Relaxed structures: Pm-3m Cu3Au(100) on P4/mmm CoPt(001)

1 cell of Cu3Au(100) on 2 of CoPt(001), with [001] along [110]; the film is strained by +1.4% and +1.4% in the plane and −1.9% along its normal. The learned potential PET-MAD placed the film on the substrate, for up to three pairs of terminations. DFT then relaxed up to 6 Å on each side of the interface, with the rest of the substrate held and the rest of the film rigid, and the same atoms of each slab alone.

The interface (4 Au, 8 Co, 12 Cu and 8 Pt atoms), relaxed in r2SCAN+rVV10:
32
Lattice="2.6719 2.6719 0 -2.6719 2.6719 0 0 0 40.32" pbc="T T F"
Pt -1.336 1.336 6.532
Pt 1.336 1.336 6.532
Co 0 0 8.387
Co 0 2.672 8.387
Pt -1.336 1.336 10.243
Pt 1.336 1.336 10.243
Co 0 0 12.099
Co 0 2.672 12.099
Pt -1.336 1.336 13.954
Pt 1.336 1.336 13.954
Co -2.671 2.672 15.799
Co 0.001 2.672 15.783
Pt -1.334 1.336 17.638
Pt -1.334 4.008 17.638
Co -2.669 2.672 19.479
Co 0.002 2.672 19.45
Cu -1.333 1.336 21.116
Cu -1.333 4.008 21.116
Au -2.669 2.672 22.933
Cu 0.003 2.672 22.918
Cu -1.333 1.336 24.729
Cu -1.333 4.008 24.729
Au -2.669 2.672 26.538
Cu 0.003 2.672 26.538
Cu -1.333 1.336 28.366
Cu -1.333 4.008 28.366
Au -2.668 2.672 30.171
Cu 0.002 2.671 30.183
Cu -1.332 4.006 32
Cu 1.336 4.002 32
Cu 0.003 2.668 33.681
Au -2.668 2.67 33.821

The strained slab of Pm-3m Cu3Au(100) alone (4 Au and 12 Cu atoms), relaxed in r2SCAN+rVV10:
16
Lattice="2.6719 2.6719 0 -2.6719 2.6719 0 0 0 25.92" pbc="T T F"
Cu 1.334 1.337 6.654
Cu 1.334 4.008 6.654
Cu -0.002 2.672 8.396
Au 2.67 2.672 8.402
Cu 1.333 1.337 10.208
Cu 1.334 4.009 10.208
Au -0.002 0.001 12.023
Cu -0.002 2.673 12.023
Cu -1.338 1.337 13.851
Cu 1.334 1.337 13.851
Au -0.001 0.001 15.655
Cu -0.002 2.672 15.667
Cu 1.335 1.335 17.484
Cu 1.331 4.003 17.484
Cu -0.002 2.669 19.165
Au 2.671 2.671 19.306

The interface (4 Au, 8 Co, 12 Cu and 8 Pt atoms), relaxed in r2SCAN+rVV10:
32
Lattice="2.6719 2.6719 0 -2.6719 2.6719 0 0 0 40.96" pbc="T T F"
Co 0 0 6.709
Co 0 2.672 6.709
Pt -1.336 1.336 8.565
Pt 1.336 1.336 8.565
Co 0 0 10.421
Co 0 2.672 10.421
Pt -1.336 1.336 12.276
Pt 1.336 1.336 12.276
Co 0 0 14.132
Co 0 2.672 14.132
Pt 1.335 1.335 15.948
Pt 1.335 4.007 15.956
Co -0.002 2.671 17.808
Co 2.67 2.67 17.818
Pt 1.334 1.334 19.589
Pt 1.333 4.006 19.604
Cu -0.004 2.669 21.459
Cu 2.669 2.669 21.456
Cu 1.331 1.334 23.27
Au 1.331 4.006 23.284
Cu -0.005 2.669 25.087
Cu 2.667 2.669 25.084
Cu 1.33 1.333 26.893
Au 1.33 4.005 26.893
Cu -0.006 2.669 28.72
Cu 2.666 2.669 28.72
Cu 1.329 1.332 30.537
Au 1.331 4.005 30.525
Cu -0.005 2.667 32.354
Cu 2.663 2.663 32.354
Cu -1.342 4.001 34.035
Au 1.331 4.003 34.175

The interface (4 Au, 8 Co, 12 Cu and 8 Pt atoms), relaxed in r2SCAN+rVV10:
32
Lattice="2.6719 2.6719 0 -2.6719 2.6719 0 0 0 40.96" pbc="T T F"
Pt -1.336 1.336 6.776
Pt 1.336 1.336 6.776
Co 0 0 8.632
Co 0 2.672 8.632
Pt -1.336 1.336 10.488
Pt 1.336 1.336 10.488
Co 0 0 12.343
Co 0 2.672 12.343
Pt -1.336 1.336 14.199
Pt 1.336 1.336 14.199
Co -2.67 2.67 16.036
Co 0.002 2.67 16.034
Pt -1.333 1.332 17.889
Pt -1.333 4.004 17.869
Co 0.005 2.666 19.715
Co 0.005 5.338 19.713
Cu 1.342 4 21.525
Au -1.33 4 21.567
Cu 0.007 2.663 23.372
Cu 0.008 5.334 23.372
Au -1.329 3.998 25.178
Cu 1.343 3.998 25.162
Cu 0.007 2.662 26.985
Cu 0.006 5.334 26.985
Au -1.329 3.998 28.813
Cu 1.342 3.998 28.813
Cu 0.006 2.661 30.629
Cu 0.002 5.338 30.63
Au -1.327 3.997 32.457
Cu 1.343 3.998 32.463
Cu 0.007 2.66 34.221
Cu 0.007 5.333 34.221

The strained slab of Pm-3m Cu3Au(100) alone (4 Au and 12 Cu atoms), relaxed in r2SCAN+rVV10:
16
Lattice="2.6719 2.6719 0 -2.6719 2.6719 0 0 0 25.92" pbc="T T F"
Au -1.337 4.004 6.637
Cu 1.335 4.004 6.782
Cu -0.001 2.668 8.451
Cu -0.001 5.34 8.451
Cu 1.335 4.004 10.238
Au -1.337 4.004 10.26
Cu -0.001 2.669 12.069
Cu -0.001 5.341 12.069
Au -1.337 4.005 13.897
Cu 1.335 4.005 13.897
Cu -0.002 2.668 15.713
Cu 2.666 2.672 15.713
Au -1.335 4.004 17.54
Cu 1.335 4.005 17.547
Cu -0.001 2.667 19.305
Cu -0.001 5.339 19.305
